Relaxed structures: Fm-3m Ag(110) on P4/mcc NbTe4(110)

11 cells of Ag(110) on 2 of NbTe4(110), with [3-3-2] along [1-10]; the film is strained by +1.8% and −3.3% in the plane and +0.6% along its normal. The learned potential PET-MAD placed the film on the substrate, for up to three pairs of terminations. DFT then relaxed up to 6 Å on each side of the interface, with the rest of the substrate held and the rest of the film rigid, and the same atoms of each slab alone.

The interface (Ag88Nb12Te48), relaxed in r2SCAN+rVV10:
148
Lattice="0 9.2626 0 -13.789 0 0 0 0 38.4" pbc="T T F"
Te -10.34 0.589 6.645
Te -3.445 0.589 6.645
Te -6.894 8.68 6.652
Te 0.001 8.68 6.652
Te -13.785 1.968 7.631
Te -6.89 1.968 7.631
Te -10.343 7.304 7.633
Te -3.449 7.304 7.633
Nb -12.062 0.001 8.88
Nb -8.613 0.002 8.879
Nb -5.168 0.001 8.88
Nb -1.718 0.002 8.879
Te -10.341 2.227 9.56
Te -3.446 2.227 9.56
Te -13.788 7.031 9.565
Te -6.893 7.031 9.565
Te -6.896 0.85 11.052
Te -0.001 0.85 11.052
Te -6.896 3.738 11.13
Te -0.001 3.738 11.13
Te -10.344 5.525 11.13
Te -3.45 5.525 11.13
Te -10.341 8.408 11.056
Te -3.446 8.408 11.056
Te -10.342 2.468 12.474
Te -3.447 2.468 12.474
Te -6.895 6.794 12.474
Te 0 6.794 12.474
Nb -12.065 4.631 13.323
Nb -8.618 4.631 13.323
Nb -5.171 4.631 13.323
Nb -1.724 4.631 13.323
Te -6.895 2.468 14.171
Te 0 2.468 14.171
Te -10.342 6.794 14.171
Te -3.447 6.794 14.171
Te -6.877 5.552 15.444
Te -10.344 3.731 15.481
Te -3.44 3.772 15.485
Te -0.01 5.528 15.468
Te -6.724 8.489 15.617
Te -3.389 0.856 15.744
Te -0.141 8.452 15.714
Te -10.366 0.735 15.914
Te -6.822 2.303 17.04
Te -0.055 2.23 17.131
Te -3.437 7.046 17.139
Te -10.374 7.222 17.353
Nb -8.257 9.204 17.835
Nb -5.043 0.063 17.908
Nb -12.415 9.199 17.941
Nb -1.832 0.031 18.003
Te -6.84 7.052 18.835
Te -3.405 2.257 18.985
Te -0.126 7.062 18.967
Te -10.306 1.355 19.238
Te -6.777 1.283 19.77
Te -13.73 1.183 20.111
Te -3.567 8.077 20.095
Te -10.78 5.938 20.582
Ag -8.645 7.805 20.845
Ag -2.44 1.165 21.608
Ag -3.589 3.662 21.639
Ag -13.549 5.435 21.62
Ag -0.931 7.945 21.634
Ag -10.87 0.242 21.706
Ag -12.19 2.954 21.68
Ag -4.873 6.16 21.708
Ag -8.589 4.683 21.76
Ag -6.084 8.761 21.831
Ag -7.4 2.196 22.126
Ag -1.01 3.28 23.025
Ag -2.254 5.797 23.021
Ag -13.492 0.754 23.099
Ag -12.229 7.486 23.095
Ag -4.775 1.619 23.209
Ag -9.879 2.44 23.222
Ag -6 4.197 23.223
Ag -11.067 4.965 23.231
Ag -7.292 6.678 23.203
Ag -3.511 8.338 23.157
Ag -8.547 9.183 23.292
Ag -2.21 1.19 24.541
Ag -13.581 5.376 24.543
Ag -0.994 7.9 24.524
Ag -11.075 0.311 24.605
Ag -12.348 2.849 24.604
Ag -3.47 3.721 24.551
Ag -8.521 4.522 24.611
Ag -4.714 6.252 24.605
Ag -9.784 7.055 24.61
Ag -5.999 8.761 24.658
Ag -7.25 2.031 24.773
Ag -13.554 0.737 26.048
Ag -1.012 3.274 26.041
Ag -2.237 5.812 26.041
Ag -12.304 7.463 26.024
Ag -3.47 8.341 26.042
Ag -4.711 1.603 26.068
Ag -9.803 2.428 26.078
Ag -5.977 4.141 26.095
Ag -11.043 4.953 26.052
Ag -7.268 6.633 26.066
Ag -8.545 9.158 26.103
Ag -11.027 0.327 27.504
Ag -2.252 1.169 27.504
Ag -7.267 2.011 27.504
Ag -12.281 2.853 27.504
Ag -3.506 3.695 27.504
Ag -8.52 4.537 27.504
Ag -13.534 5.379 27.504
Ag -4.76 6.221 27.504
Ag -9.774 7.063 27.504
Ag -0.999 7.905 27.504
Ag -6.013 8.748 27.504
Ag -13.534 0.746 28.937
Ag -4.76 1.588 28.937
Ag -9.774 2.43 28.937
Ag -0.999 3.272 28.937
Ag -6.013 4.114 28.937
Ag -11.027 4.956 28.937
Ag -2.253 5.798 28.937
Ag -7.267 6.641 28.937
Ag -12.281 7.482 28.937
Ag -3.506 8.325 28.937
Ag -8.52 9.167 28.937
Ag -11.028 0.324 30.439
Ag -2.254 1.166 30.439
Ag -7.268 2.008 30.439
Ag -12.282 2.85 30.439
Ag -3.507 3.692 30.439
Ag -8.521 4.534 30.439
Ag -13.536 5.376 30.439
Ag -4.761 6.218 30.439
Ag -9.775 7.06 30.439
Ag -1 7.902 30.439
Ag -6.014 8.744 30.439
Ag -13.538 0.746 31.776
Ag -4.763 1.588 31.776
Ag -9.777 2.43 31.776
Ag -1.003 3.272 31.776
Ag -6.017 4.114 31.776
Ag -11.031 4.956 31.776
Ag -2.256 5.798 31.776
Ag -7.27 6.64 31.776
Ag -12.284 7.482 31.776
Ag -3.51 8.324 31.776
Ag -8.524 9.166 31.776

The strained slab of Fm-3m Ag(110) alone (Ag88), relaxed in r2SCAN+rVV10:
88
Lattice="0 9.2626 0 -13.789 0 0 0 0 23.04" pbc="T T F"
Ag -11.016 0.328 6.521
Ag -2.238 1.17 6.521
Ag -7.262 2.01 6.522
Ag -12.272 2.853 6.521
Ag -3.495 3.695 6.52
Ag -8.511 4.538 6.522
Ag -13.526 5.379 6.519
Ag -4.753 6.221 6.522
Ag -9.76 7.065 6.521
Ag -0.988 7.907 6.52
Ag -6.011 8.744 6.522
Ag -4.749 1.587 7.85
Ag -13.521 0.747 7.859
Ag -9.765 2.432 7.861
Ag -0.986 3.274 7.861
Ag -6.001 4.114 7.858
Ag -11.016 4.959 7.856
Ag -2.241 5.8 7.854
Ag -7.255 6.639 7.862
Ag -12.268 7.484 7.856
Ag -3.494 8.327 7.854
Ag -8.51 9.168 7.864
Ag -11.016 0.326 9.365
Ag -2.242 1.169 9.363
Ag -7.251 2.011 9.365
Ag -12.268 2.854 9.365
Ag -3.494 3.694 9.363
Ag -8.507 4.535 9.366
Ag -13.522 5.38 9.365
Ag -4.745 6.221 9.363
Ag -9.76 7.062 9.365
Ag -0.988 7.905 9.362
Ag -5.998 8.746 9.364
Ag -13.521 0.747 10.792
Ag -4.746 1.589 10.792
Ag -9.76 2.431 10.794
Ag -0.985 3.273 10.794
Ag -5.998 4.117 10.793
Ag -11.014 4.958 10.793
Ag -2.239 5.8 10.791
Ag -7.252 6.643 10.794
Ag -12.268 7.484 10.793
Ag -3.492 8.326 10.794
Ag -8.506 9.169 10.793
Ag -11.014 0.327 12.249
Ag -2.239 1.169 12.249
Ag -7.253 2.011 12.249
Ag -12.267 2.853 12.249
Ag -3.492 3.695 12.249
Ag -8.507 4.537 12.249
Ag -13.521 5.379 12.249
Ag -4.746 6.221 12.249
Ag -9.76 7.064 12.249
Ag -0.985 7.906 12.249
Ag -6 8.748 12.249
Ag -13.521 0.746 13.682
Ag -4.746 1.588 13.682
Ag -9.76 2.43 13.682
Ag -0.985 3.272 13.682
Ag -6 4.114 13.682
Ag -11.014 4.957 13.682
Ag -2.239 5.799 13.682
Ag -7.253 6.641 13.682
Ag -12.267 7.483 13.682
Ag -3.493 8.325 13.682
Ag -8.507 9.167 13.682
Ag -11.015 0.324 15.184
Ag -2.24 1.166 15.184
Ag -7.254 2.008 15.184
Ag -12.268 2.85 15.184
Ag -3.494 3.692 15.184
Ag -8.508 4.534 15.184
Ag -13.522 5.376 15.184
Ag -4.747 6.218 15.184
Ag -9.761 7.061 15.184
Ag -0.986 7.903 15.184
Ag -6.001 8.745 15.184
Ag -13.524 0.746 16.521
Ag -4.75 1.588 16.521
Ag -9.764 2.43 16.521
Ag -0.989 3.272 16.521
Ag -6.003 4.114 16.521
Ag -11.017 4.956 16.521
Ag -2.242 5.798 16.521
Ag -7.257 6.64 16.521
Ag -12.271 7.482 16.521
Ag -3.496 8.324 16.521
Ag -8.51 9.166 16.521
